Relaxed structures: amorphous Sr2Ta2O7 on GaN

The learned potential PET-MAD made the insulator by melting and quenching. DFT then relaxed each cell, the stacks only partly.

A periodic stack with two interfaces, and hydrogen caps where the channel is cut (Ga120H18N120O72Sr18Ta18), relaxed in r2SCAN:
366
Lattice="9.5674 5.5237 0 -9.5674 5.5237 0 0 0 48.1373" pbc="T T T"
Ga -4.758 2.749 0.008
Ga -1.584 2.74 0.004
Ga -9.552 5.523 0.004
Ga -6.355 5.497 0.03
Ga -0.014 5.475 -0.002
Ga -4.774 8.243 -0.003
Ga 1.58 8.285 0.043
Ga 1.573 2.729 0.078
Ga 6.356 5.519 0.066
N 4.762 4.578 0.616
N -3.181 7.338 0.596
N -0.008 7.345 0.61
N 3.192 7.343 0.617
N 6.379 7.354 0.645
N -1.596 10.107 0.638
N -0.007 1.816 0.664
N -4.759 4.575 0.666
N -1.586 4.567 0.693
N 1.597 4.588 0.653
N -6.368 7.338 0.654
N 1.59 10.126 0.655
Ga -3.188 1.846 2.598
Ga -0.005 1.839 2.606
Ga -7.975 4.607 2.599
Ga -4.776 4.6 2.597
Ga -1.594 4.599 2.603
Ga 1.594 4.606 2.593
Ga 4.776 4.599 2.584
Ga -6.375 7.36 2.599
Ga -3.186 7.361 2.572
Ga -0.004 7.361 2.579
Ga 3.192 7.36 2.583
Ga -1.591 10.122 2.587
N 0 0 3.237
N -4.784 2.762 3.237
N -1.595 2.762 3.237
N 1.595 2.762 3.237
N 4.784 2.762 3.237
N -6.378 5.524 3.237
N -3.189 5.524 3.237
N 0 5.524 3.237
N 3.189 5.524 3.237
N 6.378 5.524 3.237
N -1.595 8.286 3.237
N 1.595 8.286 3.237
Ga 0 0 5.194
Ga -4.784 2.762 5.194
Ga -1.595 2.762 5.194
Ga 1.595 2.762 5.194
Ga 4.784 2.762 5.194
Ga -6.378 5.524 5.194
Ga -3.189 5.524 5.194
Ga 0 5.524 5.194
Ga 3.189 5.524 5.194
Ga 6.378 5.524 5.194
Ga -1.595 8.286 5.194
Ga 1.595 8.286 5.194
N -3.189 1.841 5.835
N 0 1.841 5.835
N 3.189 1.841 5.835
N -7.973 4.603 5.835
N -4.784 4.603 5.835
N -1.595 4.603 5.835
N 1.595 4.603 5.835
N 4.784 4.603 5.835
N 7.973 4.603 5.835
N -3.189 7.365 5.835
N 0 7.365 5.835
N 3.189 7.365 5.835
Ga -3.189 1.841 7.792
Ga 0 1.841 7.792
Ga 3.189 1.841 7.792
Ga -7.973 4.603 7.792
Ga -4.784 4.603 7.792
Ga -1.595 4.603 7.792
Ga 1.595 4.603 7.792
Ga 4.784 4.603 7.792
Ga 7.973 4.603 7.792
Ga -3.189 7.365 7.792
Ga 0 7.365 7.792
Ga 3.189 7.365 7.792
N 0 0 8.432
N -4.784 2.762 8.432
N -1.595 2.762 8.432
N 1.595 2.762 8.432
N 4.784 2.762 8.432
N -6.378 5.524 8.432
N -3.189 5.524 8.432
N 0 5.524 8.432
N 3.189 5.524 8.432
N 6.378 5.524 8.432
N -1.595 8.286 8.432
N 1.595 8.286 8.432
Ga 0 0 10.389
Ga -4.784 2.762 10.389
Ga -1.595 2.762 10.389
Ga 1.595 2.762 10.389
Ga 4.784 2.762 10.389
Ga -6.378 5.524 10.389
Ga -3.189 5.524 10.389
Ga 0 5.524 10.389
Ga 3.189 5.524 10.389
Ga 6.378 5.524 10.389
Ga -1.595 8.286 10.389
Ga 1.595 8.286 10.389
N -3.189 1.841 11.029
N 0 1.841 11.029
N 3.189 1.841 11.029
N -7.973 4.603 11.029
N -4.784 4.603 11.029
N -1.595 4.603 11.029
N 1.595 4.603 11.029
N 4.784 4.603 11.029
N 7.973 4.603 11.029
N -3.189 7.365 11.029
N 0 7.365 11.029
N 3.189 7.365 11.029
H -3.189 1.841 12.049
H 0 1.841 12.049
H 3.189 1.841 12.049
H -7.973 4.603 12.049
H -1.595 4.603 12.049
H 4.784 4.603 12.049
H -3.189 7.365 12.049
H 0 7.365 12.049
H 3.189 7.365 12.049
H -3.189 1.841 16.009
H 0 1.841 16.009
H 3.189 1.841 16.009
H -7.973 4.603 16.009
H -1.595 4.603 16.009
H 4.784 4.603 16.009
H -3.189 7.365 16.009
H 0 7.365 16.009
H 3.189 7.365 16.009
N -3.189 1.841 17.029
N 0 1.841 17.029
N 3.189 1.841 17.029
N -7.973 4.603 17.029
N -4.784 4.603 17.029
N -1.595 4.603 17.029
N 1.595 4.603 17.029
N 4.784 4.603 17.029
N 7.973 4.603 17.029
N -3.189 7.365 17.029
N 0 7.365 17.029
N 3.189 7.365 17.029
Ga 0 0 17.669
Ga -4.784 2.762 17.669
Ga -1.595 2.762 17.669
Ga 1.595 2.762 17.669
Ga 4.784 2.762 17.669
Ga -6.378 5.524 17.669
Ga -3.189 5.524 17.669
Ga 0 5.524 17.669
Ga 3.189 5.524 17.669
Ga 6.378 5.524 17.669
Ga -1.595 8.286 17.669
Ga 1.595 8.286 17.669
N 0 0 19.626
N -4.784 2.762 19.626
N -1.595 2.762 19.626
N 1.595 2.762 19.626
N 4.784 2.762 19.626
N -6.378 5.524 19.626
N -3.189 5.524 19.626
N 0 5.524 19.626
N 3.189 5.524 19.626
N 6.378 5.524 19.626
N -1.595 8.286 19.626
N 1.595 8.286 19.626
Ga -3.189 1.841 20.266
Ga 0 1.841 20.266
Ga 3.189 1.841 20.266
Ga -7.973 4.603 20.266
Ga -4.784 4.603 20.266
Ga -1.595 4.603 20.266
Ga 1.595 4.603 20.266
Ga 4.784 4.603 20.266
Ga 7.973 4.603 20.266
Ga -3.189 7.365 20.266
Ga 0 7.365 20.266
Ga 3.189 7.365 20.266
N -3.189 1.841 22.223
N 0 1.841 22.223
N 3.189 1.841 22.223
N -7.973 4.603 22.223
N -4.784 4.603 22.223
N -1.595 4.603 22.223
N 1.595 4.603 22.223
N 4.784 4.603 22.223
N 7.973 4.603 22.223
N -3.189 7.365 22.223
N 0 7.365 22.223
N 3.189 7.365 22.223
Ga 0 0 22.863
Ga -4.784 2.762 22.863
Ga -1.595 2.762 22.863
Ga 1.595 2.762 22.863
Ga 4.784 2.762 22.863
Ga -6.378 5.524 22.863
Ga -3.189 5.524 22.863
Ga 0 5.524 22.863
Ga 3.189 5.524 22.863
Ga 6.378 5.524 22.863
Ga -1.595 8.286 22.863
Ga 1.595 8.286 22.863
N 0 0 24.82
N -4.784 2.762 24.82
N -1.595 2.762 24.82
N 1.595 2.762 24.82
N 4.784 2.762 24.82
N -6.378 5.524 24.82
N -3.189 5.524 24.82
N 0 5.524 24.82
N 3.189 5.524 24.82
N 6.378 5.524 24.82
N -1.595 8.286 24.82
N 1.595 8.286 24.82
Ga -0.012 1.834 25.45
Ga 3.199 1.864 25.416
Ga -4.751 4.59 25.45
Ga 1.592 4.616 25.448
Ga 1.572 10.118 25.433
Ga -1.606 4.598 25.485
Ga 4.799 4.604 25.511
Ga 7.969 4.614 25.478
Ga -3.195 7.376 25.499
Ga -0.002 7.367 25.462
Ga 3.197 7.376 25.49
Ga 6.376 7.36 25.496
N -0.004 1.828 27.377
N -3.194 1.851 27.425
N 3.185 1.853 27.376
N -7.973 4.605 27.404
N -4.747 4.628 27.415
N -1.637 4.6 27.436
N 1.584 4.628 27.401
N 7.998 4.647 27.409
N -3.209 7.441 27.433
N 0.004 7.375 27.405
N 3.209 7.405 27.446
N 4.805 4.629 27.481
Ga -6.357 5.523 27.679
Ga 1.574 2.751 27.91
Ga -0.066 5.545 28
Ga 3.203 5.558 27.996
Ga -1.587 8.329 28.017
Ga 0.014 0.014 28.102
Ga -1.592 2.742 28.062
Ga 6.424 5.554 28.149
Ga 1.603 8.282 28.086
Ga -4.747 2.8 28.184
Ga 4.743 2.784 28.222
Ga -3.192 5.618 28.159
O 1.534 2.835 29.773
O -1.387 8.523 29.831
O -1.432 2.479 29.876
O -0.047 5.345 29.866
O 2.947 5.538 29.882
O -3.171 5.874 29.923
O 1.455 8.439 29.889
O 4.394 2.708 29.976
O -4.63 2.919 29.963
O -9.421 5.511 29.956
O 6.648 5.643 29.983
Ta 1.481 4.539 30.513
Ta 0.027 8.994 31.024
Ta -1.437 0.948 31.109
Sr -2.794 4.027 31.234
Sr -3.305 7.817 31.248
Sr 4.632 6.615 31.319
Sr -7.302 6.661 31.396
O -1.158 10.262 32.042
O -2.757 1.664 32.236
O 0.005 1.766 32.232
O -0.298 7.607 32.161
O 1.523 4.296 32.309
O 1.624 9.774 32.35
O -5.019 6.58 32.793
O -1.235 4.253 33.187
O 4.011 7.947 33.463
Ta 0.221 3.228 33.756
Ta 2.56 9.054 33.821
O 2.13 2.058 33.925
Sr -0.516 6.513 34.193
Ta -5.751 6.955 34.409
Sr -0.4 10.721 34.425
Sr -3.146 2.047 34.599
O -6.517 5.077 34.742
O 6.753 5.209 34.704
O 4.639 3.201 34.751
O 1.315 8.21 34.863
O -0.646 2.114 34.962
O 0.779 4.573 34.998
O -1.895 8.251 35.368
Ta 6.151 3.822 35.74
O -4.577 6.415 35.918
O -2.889 3.802 36.131
Sr 2.683 5.349 36.47
O 5.192 5.102 36.935
O 8.931 5.204 36.894
Ta -3.646 5.195 37.025
Sr -0.423 3.949 37.187
O 2.008 3.27 37.335
Sr -0.612 8.018 37.558
O -3.116 8.644 37.703
O -2.147 5.93 37.821
O 0.981 6.224 37.913
O -4.657 4.633 38.44
Ta -0.548 0.365 38.573
O -1.355 2.255 38.725
O 1.171 1.157 38.775
Ta 5.666 4.415 38.87
Ta 2.454 2.797 39.066
O 3.757 4.412 39.17
O 6.967 5.764 39.218
O -0.136 9.766 39.4
Sr -6.925 4.828 39.48
O -5.815 7.069 39.483
Sr -3.528 6.612 39.908
Sr 1.566 6.086 40.202
O -3.353 8.947 40.347
O 1.439 3.554 40.428
Ta -2.166 2.032 40.538
O 2.508 8.338 41.014
O -0.849 0.966 41.23
O -1.645 3.68 41.271
O -0.639 6.41 41.431
O 5.868 7.15 41.449
Sr -1.281 9.567 41.644
O -7.607 5.45 41.772
O -3.407 5.859 42.101
Sr 0.979 2.287 42.444
Ta -1.681 5.273 42.465
Ta 2.223 9.318 42.566
O 0.537 8.941 43.233
O -0.274 4.242 43.734
O 2.979 3.215 43.772
O 7.518 5.067 43.799
O -6.099 4.679 43.886
Sr 5.701 7.161 43.879
O -2.863 3.846 43.972
O 2.999 7.793 43.955
O -1.726 6.252 44.158
Sr -4.266 6.264 44.427
Sr 0.651 6.845 44.594
Ta -1.57 4.387 45.284
Ta 3.073 3.523 45.548
Ta 3.236 9.055 45.462
Ta 7.91 4.716 45.551
O 4.617 2.684 46.243
O 3.084 5.296 46.218
O -1.599 8.481 46.224
O -1.556 2.804 46.316
O -2.993 5.309 46.323
O -0.13 5.347 46.33
O 6.427 5.516 46.339
O 9.406 5.539 46.286
O 4.704 8.217 46.262
O 1.675 8.39 46.324
O 1.669 2.668 46.368
O -6.221 5.226 46.37
Ga -3.16 5.467 48.124
Ga 3.165 5.511 48.097
Ga -1.593 8.258 48.092

A periodic stack with two interfaces, and hydrogen caps where the channel is cut (Ga120H18N120O72Sr18Ta18), relaxed in r2SCAN:
366
Lattice="9.5674 5.5237 0 -9.5674 5.5237 0 0 0 49.0088" pbc="T T T"
Ga -6.38 5.547 0.018
Ga 6.385 5.527 0.032
Ga -4.736 2.77 0.078
Ga 1.637 2.791 0.063
Ga 3.175 5.566 0.077
Ga -0.008 11.035 0.082
N 0.03 1.849 0.615
N -4.76 4.643 0.605
N -1.585 4.603 0.589
N 4.779 4.61 0.625
N -3.167 7.347 0.57
N 0.026 7.378 0.575
N -3.151 1.829 0.682
N 3.217 1.857 0.653
N -7.966 4.621 0.68
N 1.589 4.624 0.705
N 7.969 4.603 0.689
N 3.211 7.416 0.663
Ga -3.18 1.837 2.608
Ga 0.001 1.845 2.587
Ga 3.195 1.844 2.596
Ga -7.971 4.602 2.603
Ga -4.777 4.616 2.575
Ga -1.595 4.605 2.559
Ga 1.589 4.609 2.62
Ga 4.784 4.602 2.586
Ga -3.184 7.358 2.553
Ga 0.006 7.369 2.554
Ga 3.187 7.377 2.601
Ga -1.597 10.123 2.611
N 0 0 3.237
N -4.784 2.762 3.237
N -1.595 2.762 3.237
N 1.595 2.762 3.237
N 4.784 2.762 3.237
N -6.378 5.524 3.237
N -3.189 5.524 3.237
N 0 5.524 3.237
N 3.189 5.524 3.237
N 6.378 5.524 3.237
N -1.595 8.286 3.237
N 1.595 8.286 3.237
Ga 0 0 5.194
Ga -4.784 2.762 5.194
Ga -1.595 2.762 5.194
Ga 1.595 2.762 5.194
Ga 4.784 2.762 5.194
Ga -6.378 5.524 5.194
Ga -3.189 5.524 5.194
Ga 0 5.524 5.194
Ga 3.189 5.524 5.194
Ga 6.378 5.524 5.194
Ga -1.595 8.286 5.194
Ga 1.595 8.286 5.194
N -3.189 1.841 5.834
N 0 1.841 5.834
N 3.189 1.841 5.834
N -7.973 4.603 5.834
N -4.784 4.603 5.834
N -1.595 4.603 5.834
N 1.595 4.603 5.834
N 4.784 4.603 5.834
N 7.973 4.603 5.834
N -3.189 7.365 5.834
N 0 7.365 5.834
N 3.189 7.365 5.834
Ga -3.189 1.841 7.791
Ga 0 1.841 7.791
Ga 3.189 1.841 7.791
Ga -7.973 4.603 7.791
Ga -4.784 4.603 7.791
Ga -1.595 4.603 7.791
Ga 1.595 4.603 7.791
Ga 4.784 4.603 7.791
Ga 7.973 4.603 7.791
Ga -3.189 7.365 7.791
Ga 0 7.365 7.791
Ga 3.189 7.365 7.791
N 0 0 8.432
N -4.784 2.762 8.432
N -1.595 2.762 8.432
N 1.595 2.762 8.432
N 4.784 2.762 8.432
N -6.378 5.524 8.432
N -3.189 5.524 8.432
N 0 5.524 8.432
N 3.189 5.524 8.432
N 6.378 5.524 8.432
N -1.595 8.286 8.432
N 1.595 8.286 8.432
Ga 0 0 10.389
Ga -4.784 2.762 10.389
Ga -1.595 2.762 10.389
Ga 1.595 2.762 10.389
Ga 4.784 2.762 10.389
Ga -6.378 5.524 10.389
Ga -3.189 5.524 10.389
Ga 0 5.524 10.389
Ga 3.189 5.524 10.389
Ga 6.378 5.524 10.389
Ga -1.595 8.286 10.389
Ga 1.595 8.286 10.389
N -3.189 1.841 11.029
N 0 1.841 11.029
N 3.189 1.841 11.029
N -7.973 4.603 11.029
N -4.784 4.603 11.029
N -1.595 4.603 11.029
N 1.595 4.603 11.029
N 4.784 4.603 11.029
N 7.973 4.603 11.029
N -3.189 7.365 11.029
N 0 7.365 11.029
N 3.189 7.365 11.029
H -3.189 1.841 12.049
H 0 1.841 12.049
H 3.189 1.841 12.049
H -7.973 4.603 12.049
H -1.595 4.603 12.049
H 4.784 4.603 12.049
H -3.189 7.365 12.049
H 0 7.365 12.049
H 3.189 7.365 12.049
H -3.189 1.841 16.009
H 0 1.841 16.009
H 3.189 1.841 16.009
H -7.973 4.603 16.009
H -1.595 4.603 16.009
H 4.784 4.603 16.009
H -3.189 7.365 16.009
H 0 7.365 16.009
H 3.189 7.365 16.009
N -3.189 1.841 17.029
N 0 1.841 17.029
N 3.189 1.841 17.029
N -7.973 4.603 17.029
N -4.784 4.603 17.029
N -1.595 4.603 17.029
N 1.595 4.603 17.029
N 4.784 4.603 17.029
N 7.973 4.603 17.029
N -3.189 7.365 17.029
N 0 7.365 17.029
N 3.189 7.365 17.029
Ga 0 0 17.669
Ga -4.784 2.762 17.669
Ga -1.595 2.762 17.669
Ga 1.595 2.762 17.669
Ga 4.784 2.762 17.669
Ga -6.378 5.524 17.669
Ga -3.189 5.524 17.669
Ga 0 5.524 17.669
Ga 3.189 5.524 17.669
Ga 6.378 5.524 17.669
Ga -1.595 8.286 17.669
Ga 1.595 8.286 17.669
N 0 0 19.626
N -4.784 2.762 19.626
N -1.595 2.762 19.626
N 1.595 2.762 19.626
N 4.784 2.762 19.626
N -6.378 5.524 19.626
N -3.189 5.524 19.626
N 0 5.524 19.626
N 3.189 5.524 19.626
N 6.378 5.524 19.626
N -1.595 8.286 19.626
N 1.595 8.286 19.626
Ga -3.189 1.841 20.266
Ga 0 1.841 20.266
Ga 3.189 1.841 20.266
Ga -7.973 4.603 20.266
Ga -4.784 4.603 20.266
Ga -1.595 4.603 20.266
Ga 1.595 4.603 20.266
Ga 4.784 4.603 20.266
Ga 7.973 4.603 20.266
Ga -3.189 7.365 20.266
Ga 0 7.365 20.266
Ga 3.189 7.365 20.266
N -3.189 1.841 22.223
N 0 1.841 22.223
N 3.189 1.841 22.223
N -7.973 4.603 22.223
N -4.784 4.603 22.223
N -1.595 4.603 22.223
N 1.595 4.603 22.223
N 4.784 4.603 22.223
N 7.973 4.603 22.223
N -3.189 7.365 22.223
N 0 7.365 22.223
N 3.189 7.365 22.223
Ga 0 0 22.863
Ga -4.784 2.762 22.863
Ga -1.595 2.762 22.863
Ga 1.595 2.762 22.863
Ga 4.784 2.762 22.863
Ga -6.378 5.524 22.863
Ga -3.189 5.524 22.863
Ga 0 5.524 22.863
Ga 3.189 5.524 22.863
Ga 6.378 5.524 22.863
Ga -1.595 8.286 22.863
Ga 1.595 8.286 22.863
N 0 0 24.82
N -4.784 2.762 24.82
N -1.595 2.762 24.82
N 1.595 2.762 24.82
N 4.784 2.762 24.82
N -6.378 5.524 24.82
N -3.189 5.524 24.82
N 0 5.524 24.82
N 3.189 5.524 24.82
N 6.378 5.524 24.82
N -1.595 8.286 24.82
N 1.595 8.286 24.82
Ga 0.007 1.861 25.416
Ga -4.811 4.595 25.434
Ga -1.562 4.592 25.429
Ga 7.952 4.596 25.435
Ga -3.191 7.398 25.406
Ga 3.183 1.84 25.515
Ga 4.769 4.598 25.529
Ga 3.174 7.347 25.519
Ga 0.001 7.363 25.477
Ga 6.376 7.362 25.457
Ga 1.612 10.111 25.462
Ga 1.598 4.598 25.558
N -0.03 1.839 27.343
N -3.173 7.378 27.331
N -4.8 4.609 27.418
N -1.578 4.581 27.404
N 7.941 4.599 27.405
N -6.404 7.328 27.442
N -0.02 7.369 27.388
N 6.356 7.365 27.384
N 1.581 10.104 27.443
N 1.563 4.571 27.538
N 4.771 4.567 27.496
N 3.153 7.348 27.499
Ga -3.174 5.538 27.612
Ga 9.548 5.529 27.712
Ga -1.589 2.736 28.023
Ga 4.757 8.281 27.996
Ga 6.357 5.525 28.066
Ga -4.796 8.205 28.149
Ga -1.61 8.268 28.07
Ga 1.533 8.261 28.144
Ga 1.568 2.675 28.2
Ga -6.412 5.531 28.218
Ga -0.027 5.567 28.158
Ga 3.176 5.474 28.285
O -4.513 7.747 29.842
O 1.27 2.219 29.906
O -1.619 2.671 29.851
O -4.612 2.79 29.876
O -0.283 5.829 29.936
O 6.466 5.784 29.898
O -1.603 8.378 29.863
O -6.375 5.122 29.96
O 1.264 8.209 29.968
O 3.204 5.432 30.098
Ta -3.156 2.011 30.752
Sr -4.206 5.602 30.846
Ta -0.276 7.619 31.07
Sr 1.224 4.286 31.247
Sr -8.172 5.778 31.347
Sr 5.308 4.019 31.364
Sr 3.081 7.439 31.515
O -2.874 3.509 32.05
O 3.173 3.085 32.161
O -0.095 9.149 32.16
O 0.877 6.62 32.299
O 5.637 6.764 32.33
O -2.146 6.878 32.261
O -4.999 6.134 33.043
O -7.565 6.417 33.636
Ta 3.369 2.166 33.73
Ta -3.714 2.958 33.748
O 4.003 8.524 33.698
Ta -3.197 6.723 33.789
O -4.157 8.381 33.809
Sr 0.112 7.998 34.334
O -3.311 4.715 34.491
O 2.331 3.641 34.633
O -3.07 1.784 35.007
O -1.928 7.009 35.106
Sr -6.482 4.68 35.278
O -5.624 6.967 35.717
O -0.359 3.269 35.828
O 0.873 9.573 35.973
Ta 1.361 3.816 36.242
Sr -0.686 0.797 36.268
Sr 5.073 5.815 36.485
Sr -1.791 5.178 36.652
O 0.867 5.572 36.688
O 3.538 7.956 37.013
O 1.693 2.133 37.203
O 3.345 4.118 37.197
O 7.135 4.822 37.181
Ta 3.838 2.303 37.428
Sr 1.037 7.92 37.77
O -3.913 8.059 37.777
O -4.273 4.719 37.869
O -1.363 7.232 38.059
O 5.902 7.402 38.269
Ta -5.126 3.203 38.428
Ta -2.071 8.936 38.425
O -0.753 1.776 38.724
O -6.005 6.9 39.05
O -0.426 9.689 39.068
Sr -8.28 6.044 39.165
O 2.691 9.388 39.218
Ta -2.3 2.182 39.603
Sr -3.718 6.397 39.781
O -2.809 8.795 40.141
O -2.367 3.94 40.167
O 4.575 8.255 40.384
Ta -6.51 3.784 41.187
O 7.148 6.725 41.152
O -8.042 4.9 41.465
Sr -1.204 10.058 41.479
O -5.278 4.972 41.882
Sr -3.289 3.203 42.523
O 2.508 7.989 42.456
O -0.44 8.048 42.743
O 0.065 1.864 42.798
Sr -7.002 6.419 43.182
Ta 1.04 8.25 43.758
O -5.163 7.418 44.334
Ta -0.268 2.185 44.514
O -1.708 3.591 44.623
O 2.373 9.643 44.572
O -4.196 3.107 44.727
O 0.922 3.731 44.751
O 1.204 6.734 44.802
O 8.013 6.248 44.938
O -2.989 9.267 44.889
O 3.489 4.606 45.136
O -0.078 9.344 45.065
O 1.148 1.003 45.197
Ta 4.792 3.28 45.399
Sr -1.286 6.704 45.582
Sr 3.586 7.407 45.671
Ta 7.854 4.692 46.058
Ta -3.037 3.53 46.158
Ta 1.681 4.634 46.228
Ta -7.994 4.84 46.184
O -3.01 5.278 46.955
O -1.652 2.648 47.137
O 0.135 5.418 47.108
O -4.754 8.241 47.149
O -1.603 8.484 47.139
O 1.781 8.669 47.149
O 6.556 5.39 47.21
O -6.658 5.622 47.209
O -0.106 10.818 47.229
O -4.431 2.793 47.284
O 1.79 3.135 47.26
O 2.892 5.764 47.301
Ga -3.165 5.514 48.888
Ga -1.573 2.737 48.978
Ga 0.026 5.521 48.985
Ga -4.771 8.291 48.985
Ga -1.579 8.319 48.963
Ga 1.631 8.324 48.957
